Relaxed point defects in Cu2MgSiS4 (Pmn21)

Each is one defect in a periodic cell, named by the atoms that it adds and removes. Nearby atoms may have rearranged, and its site needn't be the most stable one. Unless it was free, the lattice is the bulk crystal's, which may come from another functional.

Mg in place of one S atom (Cu16Mg9S31Si8, charge +1, atomic moments summing to 0.4 μB), relaxed in r2SCAN:
64
Lattice="7.542 6.4062 -6.1705 7.542 -6.4062 -6.1705 -7.542 6.4062 -6.1705" pbc="T T T"
S 7.54 5.491 -16.261
Cu 5.729 4.372 -15.433
Cu 9.353 4.373 -15.434
S 7.541 1.285 -13.323
S 2.071 10.664 -13.152
S 2.106 4.304 -13.124
S 5.645 4.411 -13.119
S 9.435 4.411 -13.12
S 3.737 0.919 -13.02
S 11.342 0.918 -13.021
S 3.848 7.358 -13.039
Cu 5.569 2.109 -12.445
Cu 9.512 2.11 -12.444
Si 3.826 5.319 -12.361
Cu 1.898 2.139 -12.303
Cu 1.952 8.493 -12.347
Mg 7.54 3.673 -11.545
S 3.756 -1.21 -10.23
S 11.325 -1.21 -10.229
S 3.779 5.192 -10.233
S 5.848 2.224 -10.086
S 9.231 2.224 -10.085
S -1.734 8.595 -10.058
S 1.731 8.595 -10.058
S -1.696 2.185 -10.048
S 1.692 2.185 -10.045
S 7.539 5.611 -9.975
S 7.54 -0.864 -9.92
S -0.002 5.539 -9.914
Mg 11.379 1.056 -9.35
Mg 3.701 1.056 -9.348
Si 7.54 1.146 -9.259
Cu -1.872 4.331 -9.258
Cu 1.868 4.333 -9.258
Mg 3.764 7.436 -9.305
Si -0.002 7.585 -9.327
Cu 5.652 -1.987 -9.213
Cu 9.429 -1.986 -9.213
Si -0.003 1.069 -9.176
Cu 5.69 4.424 -9.238
Cu 9.39 4.425 -9.239
S 7.54 -5.093 -7.138
S 7.542 1.28 -7.134
S 5.431 -2.102 -6.953
S -2.029 4.261 -6.967
S 2.024 4.261 -6.967
S 5.468 4.257 -6.98
S 3.691 0.954 -6.867
Mg -0.002 0.291 -6.614
Mg 7.54 5.429 -6.318
Si 3.711 -1.086 -6.19
Mg 7.54 -1.001 -6.207
Cu 5.591 2.086 -6.177
Si -3.76 5.277 -6.198
Si 3.756 5.276 -6.198
Mg -0.002 5.413 -6.217
Cu 5.638 -4.268 -6.135
Cu -1.974 2.165 -6.035
Cu 1.966 2.164 -6.035
S 3.76 -1.215 -4.062
S -1.745 2.244 -3.809
S 1.741 2.244 -3.808
Mg 3.774 1.03 -3.134
Si -0.002 1.247 -3.086

Mg in place of one S atom (Cu16Mg9S31Si8, charge -1, atomic moments summing to 0.4 μB), loosely relaxed in r2SCAN:
64
Lattice="7.542 6.4062 -6.1705 7.542 -6.4062 -6.1705 -7.542 6.4062 -6.1705" pbc="T T T"
S 7.487 5.42 -16.027
Cu 9.465 4.498 -15.351
Cu 5.633 4.252 -15.327
S 7.524 1.464 -13.293
S 1.96 4.301 -13.202
S 9.616 4.301 -13.085
S 1.999 10.729 -13.143
S 3.76 0.95 -13.036
S 11.295 0.904 -13.01
S 5.398 4.303 -13.046
S 3.708 7.348 -12.957
Cu 1.884 2.141 -12.427
Mg 7.508 5.382 -12.39
Cu 5.599 2.131 -12.287
Cu 9.456 2.102 -12.292
Si 3.64 5.299 -12.329
Cu 1.838 8.567 -12.3
Mg 0 11.861 -12.32
Mg -0.005 5.459 -12.165
S 11.325 -1.278 -10.174
S 3.817 -1.198 -10.233
S 1.73 1.896 -10.152
S 3.426 5.157 -10.201
S 7.524 -0.82 -10.107
S -1.845 1.941 -10.139
S 5.777 2.227 -10.015
S 9.253 2.213 -10.018
S -1.651 8.541 -10.028
S 1.791 8.808 -10.03
S 7.457 5.51 -9.932
Cu 0.733 5.442 -9.709
Mg -1.431 4.263 -9.418
Cu 5.744 -2.034 -9.277
Cu 9.323 -2.027 -9.31
Si -0.054 1.074 -9.324
Si 7.512 1.165 -9.312
Cu 5.46 4.428 -9.258
Cu 9.397 4.411 -9.262
Mg 3.674 7.422 -9.318
Si 0.184 7.531 -9.307
Mg 11.184 0.93 -9.229
Mg 3.806 0.996 -9.247
Cu 0.949 3.412 -8.613
S 7.515 -5.14 -7.177
S -0.058 1.237 -7.168
S 7.536 1.232 -7.171
S 5.514 -2.089 -6.985
S -2.119 4.297 -6.97
S 5.55 4.288 -6.957
S 2.129 4.298 -6.866
S 3.775 0.958 -6.795
Mg 0.031 5.506 -6.576
Cu 5.604 -4.279 -6.256
Si 3.799 -1.09 -6.192
Cu -1.936 2.125 -6.171
Cu 1.841 2.122 -6.219
Si -3.818 5.325 -6.195
Cu 5.688 2.113 -6.122
Si 3.849 5.281 -6.14
S 3.842 -1.224 -4.037
S -1.767 2.171 -3.88
S 1.688 2.157 -3.902
Mg 3.803 1.08 -3.157
Si -0.041 1.151 -3.141

Mg in place of one S atom (Cu16Mg9S31Si8, charge -3, atomic moments summing to 0.5 μB), loosely relaxed in r2SCAN:
64
Lattice="7.542 6.4062 -6.1705 7.542 -6.4062 -6.1705 -7.542 6.4062 -6.1705" pbc="T T T"
S 7.502 5.678 -15.915
Cu 9.423 4.619 -15.369
Cu 5.706 4.396 -15.339
S 1.967 4.3 -13.252
S 7.497 1.571 -13.22
S 11.236 0.824 -13.061
S 3.813 0.899 -13.108
S 5.334 4.291 -13.052
S 9.643 4.279 -13.091
S 1.989 10.747 -13.115
S 3.687 7.366 -12.937
Cu 1.966 2.131 -12.493
Cu 9.482 2.077 -12.264
Mg 7.485 5.196 -12.309
Si 3.606 5.315 -12.328
Cu 1.802 8.573 -12.283
Cu 5.539 2.145 -12.235
Mg -0.03 5.36 -12.172
Mg 0.018 11.92 -12.168
S 3.849 -1.241 -10.263
S 1.939 1.895 -10.253
S 11.303 -1.317 -10.199
S 7.525 -0.794 -10.18
S -2.011 1.934 -10.174
S 3.397 5.188 -10.2
S 5.772 2.231 -9.981
S 9.256 2.209 -9.996
S -1.635 8.635 -9.994
S 1.753 8.899 -10.009
S 7.448 5.464 -9.857
Cu 0.672 5.568 -9.804
Mg -1.375 4.185 -9.546
Mg 3.599 7.452 -9.352
Cu 5.794 -2.023 -9.309
Cu 9.282 -1.999 -9.345
Si 7.51 1.15 -9.314
Mg 3.835 0.947 -9.241
Mg 11.155 0.885 -9.213
Cu 5.42 4.436 -9.229
Cu 9.417 4.401 -9.235
Si 0.183 7.599 -9.232
Si -0.047 1.46 -9.122
Cu 1.029 3.477 -8.855
S 7.531 1.175 -7.172
S 7.511 -5.133 -7.137
S 5.484 -2.135 -7.03
S -2.08 4.251 -7.019
Mg 0.126 5.52 -7.031
S -0.087 1.032 -6.909
S 2.144 4.122 -6.885
S 5.593 4.298 -6.923
S 3.795 0.938 -6.774
Cu 5.529 -4.337 -6.275
Si 3.81 -1.111 -6.191
Si 3.811 5.204 -6.17
Si -3.766 5.29 -6.227
Cu 1.806 1.99 -6.105
Cu -1.902 2.123 -6.118
Cu 5.715 2.112 -6.1
S 3.838 -1.217 -4.038
S 1.678 2.135 -3.826
S -1.783 2.15 -3.822
Mg 3.843 1.09 -3.212
Si -0.057 1.116 -3.095

Mg in place of one Cu atom (Cu15Mg9S32Si8, charge +1), loosely relaxed in r2SCAN:
64
Lattice="7.542 6.4062 -6.1705 7.542 -6.4062 -6.1705 -7.542 6.4062 -6.1705" pbc="T T T"
S 7.555 5.497 -16.072
Cu 5.672 4.337 -15.401
Cu 9.424 4.317 -15.4
S 7.546 1.27 -13.299
S 3.856 0.857 -13.065
S 9.592 4.231 -13.127
S 5.462 4.255 -13.128
S 2.006 4.391 -13.149
S 2.054 10.654 -13.126
S 11.309 0.896 -12.987
S 3.791 7.349 -13.002
Mg 1.917 2.116 -12.374
Si 3.786 5.329 -12.35
Mg 7.541 5.373 -12.385
Cu 5.651 2.104 -12.311
Cu 9.447 2.073 -12.31
Cu 1.908 8.488 -12.313
S 3.771 -1.252 -10.225
S 11.313 -1.248 -10.216
S 3.768 5.166 -10.223
S -1.693 2.158 -10.023
S 5.808 2.164 -10.04
S 9.27 2.16 -10.04
S -1.706 8.582 -10.039
S 1.73 8.563 -10.039
S 7.52 -0.885 -9.914
S 1.762 2.148 -9.949
S -0.005 5.517 -9.901
S 7.54 5.49 -9.924
Cu 9.393 -2.053 -9.272
Mg 11.319 1.008 -9.301
Si 7.543 1.157 -9.285
Mg 3.766 7.411 -9.272
Si 0.008 7.56 -9.263
Cu 5.668 -2.073 -9.221
Mg 3.834 0.959 -9.216
Si -0.003 1.116 -9.238
Cu -1.858 4.323 -9.216
Cu 5.665 4.329 -9.238
Cu 9.406 4.321 -9.229
Cu 1.869 4.366 -9.215
S 7.466 -5.253 -7.136
S 0.014 1.23 -7.108
S 7.541 1.309 -7.149
S 5.454 4.225 -6.966
S 5.503 -2.165 -6.945
S -2.03 4.228 -6.942
S 2.028 4.248 -6.936
S 3.762 0.881 -6.774
Si 3.766 -1.174 -6.177
Mg 7.465 -0.897 -6.179
Si -3.754 5.221 -6.187
Si 3.754 5.263 -6.182
Mg 7.503 5.29 -6.182
Mg -0.004 5.429 -6.201
Cu 5.625 -4.326 -6.118
Cu -1.877 2.072 -6.124
Cu 1.902 2.087 -6.109
Cu 5.632 2.07 -6.139
S 3.775 -1.299 -4.044
S -1.726 2.158 -3.851
S 1.725 2.156 -3.817
Mg 3.804 0.968 -3.218
Si -0.013 1.116 -3.128

Si in place of one S atom (Cu16Mg8S31Si9, charge -2), relaxed in r2SCAN:
64
Lattice="7.542 6.4062 -6.1705 7.542 -6.4062 -6.1705 -7.542 6.4062 -6.1705" pbc="T T T"
S 7.542 5.551 -16.03
Cu 5.661 4.395 -15.366
Cu 9.423 4.397 -15.367
S 7.542 1.361 -13.278
S 2.091 4.212 -13.174
S 5.515 4.268 -13.096
S 9.57 4.268 -13.098
S 1.994 10.677 -13.089
S 3.779 0.879 -13.002
S 11.302 0.88 -13.002
S 3.735 7.289 -12.962
Mg 7.542 5.441 -12.352
Cu 1.922 2.078 -12.284
Cu 5.63 2.083 -12.294
Cu 9.452 2.085 -12.292
Si 3.767 5.242 -12.347
Cu 1.855 8.496 -12.289
Mg 0 11.85 -12.306
S 3.772 -1.21 -10.191
S 11.312 -1.209 -10.19
S 3.837 5.125 -10.217
S 7.542 -0.9 -10.069
S 5.818 2.149 -10.015
S 9.264 2.149 -10.014
S -1.752 2.153 -10.006
S 1.75 2.153 -10.004
S -1.731 8.68 -10.02
S 1.728 8.681 -10.019
Si 0 5.396 -9.892
S 7.541 5.516 -9.894
Cu 5.726 -2.053 -9.279
Cu 9.358 -2.052 -9.28
Si 7.541 1.063 -9.306
Si -0.001 1.188 -9.253
Mg -3.654 7.369 -9.302
Mg 3.651 7.369 -9.303
Si -0.001 7.531 -9.297
Mg 3.782 1.014 -9.248
Mg 11.301 1.015 -9.247
Cu 5.712 4.299 -9.201
Cu 9.37 4.301 -9.203
Cu -1.901 4.397 -9.164
Cu 1.902 4.398 -9.165
Mg 0.001 5.344 -7.253
S 7.542 1.201 -7.167
S 7.542 -5.139 -7.094
S 0 1.289 -7.104
S 5.45 -2.193 -7.003
S -2.161 4.147 -6.882
S 2.162 4.147 -6.883
S 5.547 4.271 -6.917
S 3.805 0.882 -6.793
Si 3.774 -1.164 -6.175
Mg 7.542 -1.06 -6.224
Si -3.798 5.255 -6.155
Si 3.798 5.257 -6.154
Cu 5.618 -4.329 -6.116
Cu -1.93 2.003 -6.068
Cu 1.929 2.003 -6.068
Cu 5.686 2.088 -6.12
S 3.705 -1.281 -4.045
S -1.748 2.124 -3.806
S 1.746 2.124 -3.805
Si -0.001 1.139 -3.065

Si in place of one S atom (Cu16Mg8S31Si9, charge -1, atomic moments summing to 0.6 μB), relaxed in r2SCAN:
64
Lattice="7.542 6.4062 -6.1705 7.542 -6.4062 -6.1705 -7.542 6.4062 -6.1705" pbc="T T T"
S 7.541 5.499 -16.034
Cu 5.647 4.37 -15.355
Cu 9.436 4.372 -15.356
S 7.542 1.396 -13.266
S 2.067 4.218 -13.175
S 5.488 4.277 -13.079
S 9.596 4.277 -13.081
S 2.011 10.678 -13.103
S 3.787 0.884 -12.999
S 11.295 0.884 -12.999
S 3.731 7.3 -12.967
Si 3.736 5.256 -12.351
Mg 7.542 5.422 -12.351
Cu 1.921 2.071 -12.311
Cu 5.618 2.103 -12.283
Cu 9.465 2.104 -12.282
Cu 1.858 8.503 -12.297
Mg 0 11.835 -12.32
S 3.78 -1.233 -10.195
S 11.304 -1.233 -10.195
S 3.733 5.154 -10.201
S 7.541 -0.861 -10.101
S -1.744 2.097 -10.031
S 1.742 2.097 -10.03
S 5.811 2.181 -10.014
S 9.271 2.181 -10.013
S -1.738 8.649 -10.022
S 1.736 8.649 -10.021
Si 0 5.397 -9.86
S 7.541 5.502 -9.891
Cu 5.749 -2.033 -9.282
Cu 9.334 -2.032 -9.282
Mg 3.803 0.993 -9.255
Mg 11.279 0.993 -9.255
Si -0.001 1.13 -9.253
Si 7.541 1.102 -9.316
Mg -3.719 7.419 -9.293
Mg 3.718 7.42 -9.294
Si 0 7.577 -9.266
Cu -1.877 4.244 -9.157
Cu 1.877 4.244 -9.158
Cu 5.649 4.351 -9.223
Cu 9.433 4.353 -9.223
S 7.542 1.221 -7.174
S 7.542 -5.151 -7.105
S 0 1.267 -7.112
Mg -0.001 5.388 -7.056
S 5.474 -2.188 -7.004
S -2.135 4.159 -6.881
S 2.134 4.159 -6.882
S 5.53 4.272 -6.932
S 3.809 0.895 -6.797
Si 3.805 -1.149 -6.18
Mg 7.542 -1.034 -6.241
Si -3.797 5.262 -6.157
Si 3.796 5.262 -6.157
Cu 5.62 -4.336 -6.142
Cu -1.923 1.999 -6.085
Cu 1.922 2 -6.084
Cu 5.684 2.096 -6.127
S 3.809 -1.253 -4.03
S -1.726 2.144 -3.824
S 1.725 2.144 -3.823
Si -0.001 1.133 -3.071

Si in place of one Cu atom (Cu15Mg8S32Si9, charge +3), loosely relaxed in r2SCAN:
64
Lattice="7.542 6.4062 -6.1705 7.542 -6.4062 -6.1705 -7.542 6.4062 -6.1705" pbc="T T T"
S 7.544 5.49 -16.065
Cu 5.66 4.324 -15.412
Cu 9.401 4.302 -15.355
S 7.52 1.241 -13.286
S 2.037 4.148 -13.103
S 9.561 4.225 -13.093
S 5.534 4.257 -13.131
S 2.016 10.649 -13.12
S 11.348 0.889 -12.977
S 3.689 1.01 -12.977
S 3.743 7.269 -12.999
Si 1.897 2.096 -12.374
Mg 7.578 5.453 -12.358
Cu 9.446 2.046 -12.314
Cu 5.642 2.116 -12.318
Si 3.889 5.28 -12.299
Cu 1.907 8.476 -12.278
S 11.302 -1.271 -10.214
S 3.733 -1.244 -10.176
S 1.743 2.16 -10.181
S 3.801 5.145 -10.197
S -1.743 2.196 -10.033
S 5.848 2.171 -10.043
S 9.279 2.164 -10.037
S -1.689 8.577 -10.032
S 1.74 8.559 -10.01
S 7.544 -0.903 -9.878
S -0.001 5.501 -9.908
S 7.549 5.521 -9.864
Mg 11.295 0.983 -9.312
Si -0.103 1.099 -9.295
Si 7.571 1.149 -9.27
Cu 1.879 4.354 -9.262
Mg 3.777 7.414 -9.259
Si 0.016 7.545 -9.253
Cu 5.665 -2.055 -9.229
Cu 9.394 -2.1 -9.238
Mg 3.899 0.98 -9.227
Cu 5.687 4.317 -9.209
Cu 9.412 4.318 -9.233
Cu -1.875 4.369 -9.208
S 0.008 1.31 -7.184
S 7.617 -5.125 -7.063
S 7.566 1.271 -7.131
S 5.468 -2.181 -6.963
S 2.037 4.251 -6.986
S 5.471 4.21 -6.95
S -2.095 4.325 -6.938
S 3.774 0.878 -6.801
Si 3.742 -1.176 -6.18
Mg 7.399 -0.928 -6.174
Cu -1.92 2.118 -6.167
Cu 1.929 2.091 -6.197
Si 3.764 5.247 -6.187
Mg 0.013 5.411 -6.17
Cu 5.655 -4.327 -6.123
Cu 5.653 2.044 -6.131
Si -3.843 5.199 -6.114
Mg 7.488 5.274 -6.15
S 3.764 -1.271 -4.04
S -1.706 2.178 -3.855
S 1.751 2.179 -3.901
Mg 3.812 1.005 -3.268
Si 0.039 1.164 -3.206

Si in place of one Cu atom (Cu15Mg8S32Si9, charge +2, atomic moments summing to 0.6 μB), loosely relaxed in r2SCAN:
64
Lattice="7.542 6.4062 -6.1705 7.542 -6.4062 -6.1705 -7.542 6.4062 -6.1705" pbc="T T T"
S 7.536 5.466 -16.058
Cu 5.648 4.314 -15.403
Cu 9.409 4.295 -15.374
S 7.532 1.257 -13.292
S 1.932 4.437 -13.178
S 5.444 4.238 -13.13
S 9.558 4.23 -13.105
S 2.029 10.628 -13.12
S 3.802 0.817 -13.041
S 11.359 0.904 -12.991
S 3.793 7.335 -12.99
Si 2.027 2.211 -12.374
Cu 5.617 2.081 -12.327
Cu 9.46 2.052 -12.325
Si 3.79 5.321 -12.345
Mg 7.52 5.375 -12.335
Cu 1.907 8.465 -12.297
Mg -0.013 11.734 -12.325
S 3.749 -1.269 -10.202
S 11.31 -1.249 -10.228
S 3.761 5.147 -10.228
S 1.699 2.118 -10.091
S 5.808 2.18 -10.052
S 9.261 2.162 -10.052
S -1.737 2.155 -10.01
S 1.736 8.546 -10.025
S -1.698 8.568 -10.043
S 7.501 -0.878 -9.927
S -0.014 5.5 -9.89
S 7.556 5.529 -9.847
Cu 9.378 -2.027 -9.287
Mg 3.844 0.964 -9.254
Mg 11.281 0.995 -9.296
Si 7.538 1.163 -9.293
Cu 1.865 4.318 -9.257
Mg 3.778 7.4 -9.276
Si 0.011 7.546 -9.256
Cu 5.662 -2.06 -9.214
Si -0.08 1.075 -9.249
Cu -1.875 4.326 -9.203
Cu 5.664 4.339 -9.232
Cu 9.414 4.311 -9.228
S 7.542 1.319 -7.159
S 0.029 1.227 -7.126
S 7.665 -5.094 -7.041
S 5.491 4.246 -6.958
S 2.05 4.251 -6.977
S 5.473 -2.176 -6.947
S -2.041 4.209 -6.929
S 3.77 0.878 -6.81
Si 3.739 -1.174 -6.183
Mg 7.363 -0.853 -6.153
Cu 1.927 2.094 -6.156
Si -3.78 5.149 -6.156
Si 3.775 5.266 -6.195
Mg 0.007 5.412 -6.213
Cu 5.683 -4.331 -6.111
Cu -1.855 2.053 -6.099
Cu 5.633 2.072 -6.145
S 3.768 -1.292 -4.047
S 1.774 2.192 -3.853
S -1.687 2.166 -3.809
Mg 3.823 0.968 -3.232
Si 0.064 1.171 -3.134
